Relaxed structures from a DFT study of interstitial H in amorphous InGaZnO4 of low density (4.75 g/cm³)

They can include metastable forms and reference structures, such as a clean host or a free molecule. Learned potentials proposed many of the starting structures, and made any amorphous part.

A periodic cell (Ga24HIn24O96Zn24, charge +1), relaxed in r2SCAN:
169
Lattice="13.9776 0 0 0 13.9776 0 0 0 13.9776" pbc="T T T"
In 5.856 4.074 0.046
Zn 8.575 12.629 0.026
O 2.103 1.391 0.171
In 0.55 4.39 0.213
O 13.249 10.254 0.197
O 10.515 12.656 0.228
O 13.199 0.336 0.293
Zn 3.926 0.594 0.337
O 12.78 3.035 0.277
O 2.326 5.712 0.51
O 10.703 5.278 0.694
O 10.198 9.641 0.724
Ga 10.628 7.81 0.838
O 8.782 7.413 0.918
Ga 8.893 5.587 0.957
In 11.602 11.049 1.159
O 7.572 11.501 1.183
In 5.251 7.479 1.367
Zn 10.839 3.558 1.504
In 8.343 9.46 1.53
Ga 12.855 1.664 1.594
O 6.29 9.203 1.559
In 0.812 12.097 1.635
Ga 2.024 7.022 1.737
O 3.357 8.319 1.653
O 0.285 7.659 1.804
O 4.252 11.431 1.905
O 4.661 0.724 2.023
O 5.756 3.649 2.077
Ga 6.012 11.006 2.072
Zn 1.859 1.338 2.226
O 0.242 4.714 2.232
O 1.383 10.231 2.263
O 12.844 12.422 2.278
O 2.067 13.454 2.429
O 2.862 2.983 2.512
O 11.3 7.298 2.488
Ga 3.164 10.008 2.487
O 11.518 2.32 2.746
O 8.627 4.897 2.665
Ga 4.626 2.393 2.844
O 0.129 1.788 2.856
Zn 3.851 13.167 3.007
In 13.045 6.265 3.056
O 5.53 6.434 3.138
O 12.031 10 3.082
Ga 1.763 4.228 3.284
Zn 6.777 4.756 3.285
O 2.337 6.106 3.328
Zn 0.034 9.263 3.338
O 9.001 9.581 3.519
O 6.285 10.953 3.919
Ga 12.598 11.594 3.907
In 10.871 8.592 4.129
Ga 3.991 6.035 4.159
O 3.582 9.86 4.243
In 9.938 5.084 4.276
In 12.996 2.726 4.447
O 12.039 4.906 4.369
O 5.114 2.152 4.568
O 13.282 7.773 4.559
Ga 7.752 10.198 4.706
O 0.062 10.873 4.704
O 11.238 12.435 4.747
O 0.811 3.794 4.784
O 3.542 4.44 4.922
O 4.149 13.071 4.872
O 9.951 6.956 5.103
O 6.596 5.161 5.211
Zn 6.27 7.137 5.157
In 4.698 11.187 5.386
O 9.076 3.709 5.545
Zn 11.879 13.93 5.547
O 4.403 7.076 5.579
Zn 3.309 8.56 5.601
Zn 4.945 0.602 5.694
Zn 5.166 3.703 5.654
O 7.264 8.674 5.699
O 13.305 1.05 5.779
O 8.326 11.598 5.784
Zn 10.211 11.417 5.963
Zn 1.985 4.48 6.08
O 10.462 9.488 6.103
O 6.836 0.499 6.234
O 11.836 3.156 6.365
Zn 12.306 5.005 6.415
Zn 0.43 10.477 6.442
O 1.652 8.706 6.531
Zn 9.981 2.434 6.595
In 13.931 7.537 6.555
In 8.976 7.979 6.631
Ga 7.355 12.806 6.765
In 7.667 4.438 6.905
O 0.257 5.523 6.935
O 10.678 0.659 7.039
O 4.06 9.803 7.051
O 5.848 11.823 7.081
O 5.865 3.508 7.515
O 13.152 9.187 7.522
O 8.441 6.175 7.634
O 4.483 1.285 7.662
In 12.621 1.721 7.718
O 10.755 11.814 7.831
O 2.595 4.416 7.89
O 1.404 11.064 7.962
In 6.759 1.468 8.077
O 11.641 5.741 8.082
Ga 2.545 9.52 8.102
O 8.51 2.773 8.173
Zn 3.977 3.177 8.226
In 11.234 9.734 8.184
Ga 9.94 13.403 8.227
O 8.143 13.473 8.321
Zn 4.896 11.03 8.401
Ga 0.889 4.586 8.505
O 9.927 8.149 8.553
O 0.199 2.847 8.662
Ga 9.969 6.283 8.685
O 13.384 0.154 8.985
O 11.253 2.608 9.298
O 2.623 13.65 9.332
Ga 4.109 0.741 9.4
O 1.59 8.598 9.383
Zn 0.051 9.763 9.378
Ga 2.148 11.914 9.464
O 3.545 10.717 9.596
In 1.111 1.207 9.667
Ga 9.507 3.201 9.69
In 12.11 4.484 9.815
O 12.293 10.46 9.82
H 11.104 0.727 9.877
O 0.035 5.381 9.896
O 10.631 13.841 9.944
O 5.881 0.808 9.95
O 3.113 2.247 9.965
O 9.877 4.997 9.989
In 12.645 12.498 10.017
O 0.686 11.609 10.501
Zn 2.032 8.112 11.145
O 8.818 2.42 11.214
Zn 9.512 0.56 11.577
Zn 0.956 5.512 11.556
O 2.713 6.443 11.628
O 1.12 1.018 11.684
O 11.829 4.195 11.865
In 6.335 0.785 11.996
O 12.613 12.416 12.092
O 11.323 1.001 12.204
In 2.84 2.359 12.18
O 0.873 9.05 12.311
O 1.393 3.834 12.418
O 4.33 0.72 12.487
In 0.242 11.047 12.48
O 8.061 13.656 12.458
O 4.174 3.887 12.816
Ga 11.574 2.696 12.854
Ga 8.494 3.096 12.968
Ga 3.493 5.604 13.052
Zn 11.82 5.712 13.051
O 13.798 6.083 13.118
O 6.835 2.354 13.223
Ga 0.888 0.27 13.31
O 11.639 7.616 13.338
Ga 11.81 13.553 13.256
O 1.288 12.473 13.599
O 7.881 4.726 13.669
O 5.138 6.143 13.834
In 13.63 8.162 13.752
O 10.002 2.676 13.887

A periodic cell (Ga24HIn24O96Zn24, charge +1), relaxed in HSE06:
169
Lattice="13.9776 0 0 0 13.9776 0 0 0 13.9776" pbc="T T T"
In 5.854 4.078 0.035
Zn 8.578 12.626 0.021
O 2.121 1.36 0.175
In 0.53 4.423 0.202
O 13.212 10.215 0.159
O 10.526 12.637 0.225
O 13.2 0.359 0.301
Zn 3.936 0.563 0.335
O 12.771 3.051 0.262
O 2.309 5.735 0.484
O 10.695 5.272 0.699
O 10.189 9.639 0.738
Ga 10.627 7.813 0.833
O 8.787 7.411 0.918
Ga 8.894 5.588 0.958
In 11.611 11.029 1.147
O 7.55 11.489 1.161
In 5.232 7.476 1.359
Zn 10.801 3.537 1.507
O 6.278 9.192 1.511
In 8.323 9.457 1.494
Ga 12.865 1.701 1.587
Ga 2.014 7.018 1.736
O 3.354 8.314 1.691
In 0.834 12.117 1.683
O 0.28 7.648 1.777
O 4.24 11.42 1.905
O 4.663 0.72 2.025
O 5.769 3.636 2.057
Ga 5.997 10.986 2.053
Zn 1.871 1.343 2.233
O 0.239 4.742 2.216
O 1.374 10.238 2.267
O 12.853 12.385 2.265
O 2.876 2.986 2.53
O 11.311 7.316 2.483
Ga 3.15 10.009 2.506
O 2.064 13.463 2.491
O 8.651 4.886 2.668
O 0.144 1.842 2.837
O 11.531 2.322 2.751
Ga 4.64 2.392 2.839
Zn 3.863 13.168 3.023
In 13.04 6.274 3.063
O 5.532 6.416 3.109
O 12.011 9.997 3.091
Ga 1.746 4.223 3.264
Zn 6.788 4.751 3.27
O 2.355 6.08 3.303
Zn 0.023 9.265 3.349
O 8.95 9.582 3.487
O 6.246 10.915 3.903
Ga 12.582 11.589 3.905
Ga 4.001 6.023 4.138
In 10.795 8.612 4.082
In 9.933 5.092 4.294
O 3.539 9.905 4.27
O 12.021 4.921 4.371
In 13.01 2.72 4.453
O 13.37 7.743 4.549
O 5.135 2.159 4.559
Ga 7.722 10.198 4.694
O 0.039 10.881 4.716
O 11.226 12.439 4.726
O 0.808 3.81 4.776
O 3.566 4.452 4.939
O 4.165 13.074 4.889
O 9.912 6.976 5.068
O 6.617 5.161 5.204
Zn 6.274 7.131 5.164
In 4.696 11.197 5.398
O 4.404 7.094 5.533
Zn 11.816 13.949 5.543
O 9.102 3.743 5.592
Zn 3.317 8.576 5.612
Zn 4.945 0.62 5.7
Zn 5.188 3.707 5.652
O 7.273 8.674 5.698
O 8.295 11.621 5.734
O 13.281 1.035 5.758
Zn 10.175 11.415 5.923
Zn 2.001 4.476 6.07
O 10.452 9.485 6.068
O 6.825 0.499 6.268
O 11.867 3.145 6.367
Zn 12.31 4.998 6.426
Zn 0.45 10.477 6.446
In 13.961 7.54 6.543
In 8.983 7.99 6.622
O 1.665 8.71 6.558
Zn 10.005 2.463 6.652
Ga 7.35 12.803 6.774
In 7.668 4.458 6.917
O 0.245 5.533 6.946
O 10.687 0.661 7.068
O 4.066 9.796 7.07
O 5.859 11.799 7.084
O 5.877 3.524 7.521
O 13.149 9.169 7.509
O 8.432 6.199 7.632
O 4.482 1.313 7.681
In 12.651 1.703 7.708
O 10.702 11.789 7.788
O 2.588 4.418 7.89
O 1.407 11.059 7.991
In 6.751 1.486 8.083
O 11.61 5.74 8.088
Ga 2.557 9.521 8.125
O 8.497 2.785 8.189
In 11.241 9.751 8.153
Ga 9.945 13.383 8.234
Zn 3.983 3.203 8.26
O 8.152 13.46 8.318
Zn 4.941 10.978 8.419
Ga 0.877 4.554 8.487
O 9.933 8.172 8.532
O 0.254 2.792 8.611
Ga 9.952 6.307 8.69
O 13.39 0.155 9.013
O 11.247 2.644 9.265
O 2.638 13.645 9.347
Ga 4.114 0.751 9.408
O 1.603 8.607 9.403
Zn 0.059 9.77 9.352
Ga 2.169 11.907 9.491
O 3.566 10.716 9.61
In 1.127 1.194 9.682
Ga 9.503 3.218 9.695
In 12.072 4.508 9.817
O 12.307 10.501 9.77
H 11.116 0.695 9.87
O 5.888 0.815 9.95
O 0.021 5.308 9.892
O 10.641 13.819 9.946
O 3.12 2.242 9.992
O 9.846 5.02 9.99
In 12.695 12.504 10.063
O 0.716 11.607 10.541
O 8.838 2.429 11.217
Zn 2.062 8.126 11.165
Zn 0.963 5.48 11.541
Zn 9.51 0.558 11.57
O 2.712 6.428 11.614
O 1.134 1.01 11.695
O 11.785 4.188 11.854
In 6.335 0.784 11.991
O 12.653 12.427 12.121
O 11.313 0.992 12.226
In 2.844 2.35 12.199
O 1.406 3.824 12.448
O 0.915 9.05 12.356
O 4.347 0.714 12.489
In 0.273 11.036 12.515
O 8.05 13.66 12.454
O 4.173 3.883 12.822
Ga 11.557 2.695 12.854
Ga 8.486 3.105 12.959
Ga 3.486 5.597 13.042
Zn 11.795 5.706 13.047
O 13.778 6.076 13.083
O 6.827 2.372 13.185
Ga 0.887 0.264 13.319
O 11.634 7.612 13.337
Ga 11.82 13.552 13.274
O 1.278 12.471 13.645
O 7.876 4.726 13.678
In 13.625 8.145 13.735
O 5.125 6.142 13.832
O 9.984 2.673 13.884

A periodic cell (Ga24HIn24O96Zn24, charge +1), relaxed in r2SCAN:
169
Lattice="13.9776 0 0 0 13.9776 0 0 0 13.9776" pbc="T T T"
In 5.877 4.069 0.035
O 2.146 1.356 0.122
In 0.574 4.372 0.243
O 13.299 10.27 0.223
O 13.248 0.284 0.263
Zn 3.995 0.593 0.274
O 12.818 3.006 0.262
O 10.534 12.656 0.26
O 2.349 5.686 0.537
O 10.241 9.628 0.743
O 10.735 5.277 0.753
O 8.814 7.395 0.934
Ga 10.655 7.799 0.868
Ga 8.916 5.566 0.983
In 11.63 11.054 1.168
O 7.602 11.505 1.154
In 5.278 7.48 1.343
Ga 12.896 1.597 1.535
Zn 10.888 3.534 1.481
O 6.314 9.205 1.489
In 8.366 9.463 1.498
O 3.383 8.326 1.611
In 0.83 12.07 1.584
Ga 2.051 7.04 1.719
O 0.304 7.646 1.82
O 4.273 11.425 1.872
O 4.664 0.723 1.987
Ga 6.035 11.004 2.023
O 5.766 3.663 2.074
Zn 1.924 1.313 2.154
O 0.243 4.661 2.287
O 1.404 10.217 2.26
O 12.879 12.429 2.279
O 2.07 13.425 2.419
O 2.885 2.984 2.468
O 11.35 7.285 2.511
Ga 3.187 10.006 2.463
O 11.573 2.284 2.702
O 8.636 4.891 2.697
O 0.181 1.71 2.795
Ga 4.646 2.389 2.813
Zn 3.86 13.156 2.968
In 13.077 6.246 3.081
O 5.548 6.461 3.135
O 12.052 10.016 3.109
Ga 1.866 4.255 3.296
Zn 6.778 4.762 3.289
O 2.36 6.141 3.318
Zn 0.052 9.26 3.349
O 9.014 9.537 3.495
O 6.298 10.922 3.87
Ga 12.649 11.618 3.914
In 10.892 8.577 4.126
In 13.098 2.815 4.224
Ga 4.012 6.072 4.154
O 3.618 9.833 4.213
In 9.905 4.999 4.339
O 12.044 4.798 4.438
O 5.091 2.155 4.548
O 13.309 7.732 4.581
Ga 7.77 10.193 4.667
O 0.103 10.862 4.701
O 0.872 3.806 4.773
O 11.337 12.493 4.792
O 4.187 13.074 4.83
O 3.533 4.46 4.878
O 10.039 6.883 5.132
O 6.59 5.172 5.212
Zn 6.279 7.149 5.161
In 4.72 11.184 5.34
Zn 11.768 0.097 5.55
O 8.95 3.574 5.499
Zn 5.152 3.702 5.631
O 4.414 7.078 5.598
Zn 3.326 8.573 5.605
Zn 4.974 0.599 5.671
O 7.291 8.675 5.678
O 8.344 11.639 5.678
O 12.905 1.493 5.824
Zn 10.225 11.419 5.896
Zn 2.009 4.484 6.098
O 10.468 9.473 6.055
O 6.887 0.549 6.182
Zn 12.345 5.099 6.403
O 1.675 8.714 6.54
Zn 0.427 10.493 6.453
Zn 9.68 2.215 6.573
In 13.961 7.561 6.59
In 9.004 7.966 6.594
Ga 7.379 12.829 6.69
O 11.39 3.419 6.884
In 7.629 4.43 6.918
O 0.239 5.522 6.949
O 4.077 9.827 7.03
O 5.871 11.844 7.014
O 10.583 0.625 7.139
O 5.824 3.511 7.496
O 13.149 9.209 7.515
H 11.002 3.881 7.641
O 8.458 6.157 7.595
O 4.503 1.252 7.653
O 10.671 11.752 7.754
In 12.398 1.725 7.943
O 2.568 4.397 7.904
O 1.427 11.092 7.938
In 6.744 1.428 8.082
O 11.619 5.798 8.134
Ga 2.568 9.558 8.103
O 8.463 2.79 8.226
Zn 3.974 3.167 8.237
In 11.222 9.752 8.183
O 8.078 13.471 8.289
Zn 4.907 11.089 8.354
Ga 9.882 13.292 8.365
Ga 0.854 4.542 8.518
O 9.883 8.182 8.539
O 0.147 2.823 8.639
Ga 9.927 6.331 8.72
O 13.364 0.123 8.945
O 2.616 13.662 9.311
Ga 4.108 0.739 9.404
O 1.591 8.645 9.378
Zn 0.051 9.838 9.384
O 11.226 2.738 9.456
Ga 2.135 11.93 9.463
In 1.079 1.181 9.625
O 3.567 10.76 9.561
Ga 9.457 3.234 9.768
O 12.277 10.483 9.811
O 5.878 0.816 9.949
O 3.11 2.255 9.935
In 12.078 4.608 9.92
O 0.05 5.381 9.918
O 9.811 5.054 10.029
O 10.54 13.473 10.034
In 12.472 12.557 10.072
O 0.673 11.613 10.482
Zn 2.031 8.108 11.121
O 8.783 2.38 11.245
Zn 9.615 0.485 11.398
O 1.135 1.027 11.649
Zn 0.966 5.514 11.585
O 2.716 6.45 11.648
O 11.809 4.234 11.931
In 6.4 0.785 11.976
In 2.856 2.355 12.148
O 12.638 12.389 12.135
O 11.371 0.989 12.196
O 0.879 9.035 12.31
O 4.372 0.724 12.43
O 1.425 3.84 12.441
O 8.125 13.694 12.439
In 0.257 11.036 12.452
Ga 11.597 2.673 12.834
O 4.195 3.878 12.8
Ga 8.51 3.024 13.013
Ga 3.498 5.584 13.055
Zn 11.849 5.719 13.127
O 13.826 6.077 13.164
Ga 0.926 0.235 13.257
O 6.839 2.318 13.282
Ga 11.809 13.541 13.254
O 11.668 7.621 13.368
O 1.347 12.447 13.558
O 7.919 4.684 13.699
O 5.15 6.129 13.826
In 13.654 8.174 13.773
O 10.043 2.652 13.901
Zn 8.597 12.653 13.966

A periodic cell (Ga24HIn24O96Zn24, charge +1), relaxed in HSE06:
169
Lattice="13.9776 0 0 0 13.9776 0 0 0 13.9776" pbc="T T T"
In 5.873 4.073 0.025
O 2.155 1.334 0.128
O 12.806 3.03 0.244
In 0.556 4.409 0.225
O 13.263 10.236 0.18
O 13.243 0.313 0.27
Zn 3.988 0.563 0.277
O 10.547 12.632 0.251
O 2.333 5.715 0.504
O 10.723 5.281 0.753
O 10.234 9.622 0.762
O 8.816 7.394 0.935
Ga 10.654 7.796 0.866
Ga 8.911 5.569 0.978
O 7.586 11.491 1.144
In 11.641 11.032 1.155
In 5.262 7.479 1.335
Ga 12.901 1.642 1.524
Zn 10.848 3.526 1.481
O 6.307 9.194 1.456
In 8.352 9.458 1.474
O 3.383 8.326 1.643
In 0.851 12.094 1.629
Ga 2.043 7.042 1.712
O 0.301 7.641 1.791
O 4.268 11.418 1.878
O 4.667 0.723 1.988
Ga 6.025 10.984 2.015
O 5.778 3.65 2.053
Zn 1.929 1.324 2.162
O 0.245 4.695 2.261
O 1.397 10.228 2.259
O 12.887 12.391 2.268
O 2.897 2.989 2.485
O 11.36 7.296 2.51
Ga 3.175 10.011 2.479
O 2.072 13.44 2.469
O 11.582 2.298 2.701
O 8.657 4.882 2.695
O 0.186 1.761 2.777
Ga 4.659 2.388 2.808
Zn 3.874 13.161 2.984
In 13.077 6.255 3.083
O 5.55 6.444 3.105
O 12.034 10.009 3.115
Ga 1.85 4.257 3.273
Zn 6.788 4.758 3.273
O 2.379 6.121 3.29
Zn 0.043 9.261 3.356
O 8.973 9.535 3.472
O 6.269 10.888 3.864
Ga 12.635 11.608 3.911
Ga 4.023 6.06 4.131
In 10.828 8.592 4.088
In 13.097 2.812 4.232
O 3.577 9.879 4.238
In 9.901 5.008 4.347
O 12.031 4.801 4.432
O 5.108 2.164 4.541
O 13.386 7.703 4.573
Ga 7.75 10.192 4.664
O 0.084 10.866 4.71
O 0.859 3.829 4.754
O 11.336 12.49 4.789
O 4.199 13.075 4.848
O 3.546 4.47 4.888
O 10.011 6.898 5.104
O 6.603 5.172 5.205
Zn 6.282 7.145 5.171
In 4.718 11.193 5.354
O 8.972 3.606 5.534
Zn 11.743 0.097 5.559
Zn 5.164 3.708 5.631
O 4.414 7.093 5.554
Zn 3.333 8.588 5.612
O 8.325 11.657 5.641
Zn 4.972 0.616 5.676
O 7.307 8.671 5.68
O 12.904 1.483 5.812
Zn 10.202 11.415 5.878
O 10.462 9.468 6.028
Zn 2.016 4.477 6.083
O 6.875 0.544 6.211
Zn 12.343 5.094 6.404
Zn 0.447 10.491 6.457
Zn 9.692 2.236 6.617
In 0.011 7.565 6.579
In 9.014 7.971 6.59
O 1.688 8.717 6.56
Ga 7.376 12.824 6.697
O 11.423 3.404 6.892
In 7.626 4.444 6.923
O 0.224 5.532 6.958
O 4.085 9.818 7.048
O 5.887 11.815 7.018
O 10.598 0.624 7.16
O 5.833 3.525 7.502
O 13.149 9.193 7.504
O 8.448 6.173 7.592
O 4.503 1.275 7.674
H 11.063 3.851 7.668
O 10.629 11.728 7.738
In 12.423 1.714 7.941
O 2.554 4.388 7.897
O 1.438 11.09 7.959
In 6.734 1.436 8.09
O 11.59 5.781 8.142
Ga 2.579 9.558 8.12
O 8.45 2.794 8.235
In 11.233 9.757 8.165
Zn 3.978 3.189 8.271
O 8.089 13.466 8.283
Zn 4.954 11.034 8.373
Ga 9.888 13.277 8.372
Ga 0.841 4.516 8.502
O 9.896 8.19 8.521
O 0.182 2.778 8.61
Ga 9.91 6.338 8.723
O 13.362 0.121 8.976
O 2.623 13.659 9.331
Ga 4.108 0.746 9.414
O 11.225 2.764 9.426
O 1.608 8.652 9.394
Zn 0.067 9.854 9.373
Ga 2.157 11.921 9.486
In 1.086 1.164 9.642
O 3.589 10.761 9.574
Ga 9.455 3.245 9.765
O 12.287 10.509 9.775
In 12.05 4.625 9.926
O 0.034 5.324 9.912
O 5.881 0.812 9.951
O 3.117 2.251 9.96
O 9.783 5.066 10.03
O 10.541 13.449 10.041
In 12.476 12.559 10.098
O 0.702 11.593 10.511
Zn 2.064 8.13 11.141
O 8.806 2.387 11.242
Zn 9.608 0.474 11.401
Zn 0.979 5.492 11.564
O 2.721 6.441 11.628
O 1.146 1.024 11.66
O 11.765 4.23 11.921
In 6.391 0.777 11.977
O 12.68 12.414 12.147
O 11.351 0.984 12.223
In 2.859 2.351 12.165
O 0.918 9.04 12.347
O 4.38 0.718 12.436
O 8.105 13.687 12.44
O 1.436 3.835 12.462
In 0.281 11.033 12.477
Ga 11.574 2.676 12.836
O 4.194 3.878 12.803
Ga 8.498 3.038 12.995
Ga 3.496 5.584 13.041
Zn 11.826 5.717 13.119
O 13.806 6.076 13.123
O 6.828 2.339 13.237
Ga 0.919 0.235 13.266
Ga 11.82 13.54 13.268
O 11.663 7.62 13.367
O 1.331 12.451 13.6
O 7.909 4.689 13.701
O 5.141 6.131 13.824
In 13.649 8.163 13.751
O 10.02 2.66 13.897
Zn 8.602 12.644 13.966

A periodic cell (Ga24HIn24O96Zn24, charge +1), relaxed in r2SCAN:
169
Lattice="13.9776 0 0 0 13.9776 0 0 0 13.9776" pbc="T T T"
In 5.892 4.055 0.037
O 1.926 1.524 0.172
In 0.624 4.406 0.236
O 13.283 10.337 0.194
O 10.473 12.688 0.192
O 13.067 0.392 0.255
O 12.841 3.069 0.296
Zn 3.593 0.401 0.454
O 2.395 5.715 0.546
O 10.726 5.253 0.664
O 10.215 9.676 0.735
Ga 10.661 7.85 0.848
Ga 8.92 5.588 0.927
O 8.823 7.417 0.898
In 11.614 11.091 1.163
O 7.583 11.494 1.188
In 5.265 7.468 1.369
Zn 10.785 3.563 1.533
In 8.361 9.459 1.54
Ga 12.817 1.685 1.613
O 6.311 9.189 1.582
In 0.841 12.105 1.558
O 3.381 8.332 1.656
Ga 2.055 7.03 1.757
O 0.321 7.687 1.831
O 4.28 11.432 1.915
O 4.708 0.728 1.966
O 5.772 3.653 2.074
Ga 6.032 10.997 2.086
O 2.261 13.503 2.061
Zn 1.798 1.392 2.237
O 0.291 4.713 2.259
O 1.412 10.273 2.259
O 12.894 12.451 2.267
O 2.869 2.972 2.532
O 11.338 7.307 2.481
Ga 3.189 10.017 2.495
O 8.669 4.88 2.643
Ga 4.651 2.366 2.81
O 11.501 2.355 2.765
O 0.063 1.637 2.915
Zn 3.932 13.206 3.003
In 13.071 6.261 3.073
O 5.547 6.433 3.146
O 12.049 10.03 3.071
Ga 1.817 4.246 3.33
Zn 6.806 4.746 3.279
Zn 0.055 9.282 3.34
O 2.355 6.133 3.359
O 9.021 9.592 3.525
O 6.301 10.969 3.934
Ga 12.63 11.623 3.9
In 10.905 8.599 4.128
Ga 4.015 6.037 4.18
In 9.954 5.065 4.292
O 3.593 9.852 4.252
O 12.058 4.904 4.387
In 13 2.691 4.505
O 5.102 2.134 4.554
O 13.279 7.787 4.567
Ga 7.769 10.207 4.715
O 0.09 10.885 4.691
O 11.264 12.445 4.748
O 0.83 3.745 4.792
O 3.527 4.438 4.917
O 4.125 13.075 4.868
O 9.951 6.957 5.072
O 6.595 5.138 5.202
Zn 6.293 7.124 5.154
In 4.698 11.19 5.392
O 9.066 3.684 5.537
Zn 5.159 3.679 5.642
O 4.43 7.071 5.601
Zn 3.326 8.55 5.616
Zn 11.867 13.906 5.648
Zn 4.957 0.596 5.705
O 7.27 8.675 5.687
O 8.341 11.595 5.812
O 13.286 1.044 5.862
Zn 10.232 11.426 5.966
Zn 1.979 4.448 6.104
O 10.472 9.486 6.094
O 6.84 0.501 6.253
O 11.808 3.152 6.39
Zn 12.301 4.993 6.44
Zn 0.422 10.465 6.435
O 1.657 8.69 6.53
Zn 9.956 2.401 6.595
In 13.932 7.528 6.569
In 8.982 7.973 6.607
Ga 7.365 12.809 6.783
In 7.659 4.411 6.904
O 0.256 5.51 6.944
O 10.646 0.647 7.109
O 4.067 9.802 7.057
O 5.841 11.838 7.082
O 5.856 3.488 7.51
O 13.155 9.193 7.521
O 8.437 6.161 7.6
O 4.498 1.258 7.692
In 12.558 1.722 7.806
O 10.809 11.823 7.82
O 2.607 4.409 7.903
O 1.436 11.084 7.907
In 6.756 1.442 8.122
O 11.633 5.804 8.078
Ga 2.539 9.529 8.097
O 8.509 2.765 8.195
In 11.224 9.719 8.18
Zn 3.984 3.164 8.254
Ga 9.943 13.383 8.343
Zn 4.879 11.049 8.404
O 8.124 13.477 8.353
Ga 0.9 4.576 8.523
O 9.886 8.155 8.543
O 0.21 2.846 8.655
Ga 9.937 6.291 8.681
O 13.345 0.15 9.028
O 11.302 2.697 9.345
Ga 4.095 0.729 9.428
O 1.583 8.617 9.387
Zn 0.027 9.766 9.396
Ga 2.109 11.915 9.442
O 2.6 13.65 9.362
O 3.526 10.735 9.598
In 1.092 1.196 9.655
Ga 9.536 3.195 9.698
In 12.111 4.578 9.813
O 0.061 5.414 9.901
O 12.246 10.401 9.851
O 5.85 0.789 10.024
O 3.115 2.241 9.986
O 9.859 5.011 9.99
In 12.46 12.475 9.954
O 10.544 13.581 10.066
O 0.62 11.585 10.431
H 11.676 1.019 11.141
O 8.867 2.345 11.199
Zn 2.062 8.168 11.152
Zn 9.279 0.365 11.26
Zn 0.976 5.582 11.565
O 1.024 1.13 11.674
O 2.742 6.504 11.662
O 11.868 4.297 11.873
O 12.601 12.482 12.047
In 6.182 0.737 12.109
O 11.428 1.122 12.081
In 2.827 2.373 12.207
O 0.905 9.111 12.325
O 1.461 3.922 12.421
In 0.218 11.101 12.42
O 7.96 13.637 12.45
O 4.194 0.681 12.616
O 4.212 3.889 12.801
Ga 11.63 2.833 12.884
Ga 8.53 2.994 12.956
Ga 3.524 5.603 13.049
Zn 11.89 5.785 13.091
O 6.85 2.32 13.226
O 13.86 6.132 13.168
Ga 11.75 13.55 13.207
Ga 0.764 0.366 13.28
O 11.698 7.68 13.365
O 1.228 12.572 13.525
O 7.944 4.649 13.664
O 5.185 6.134 13.831
In 13.689 8.225 13.783
O 10.071 2.589 13.869
Zn 8.524 12.63 13.976
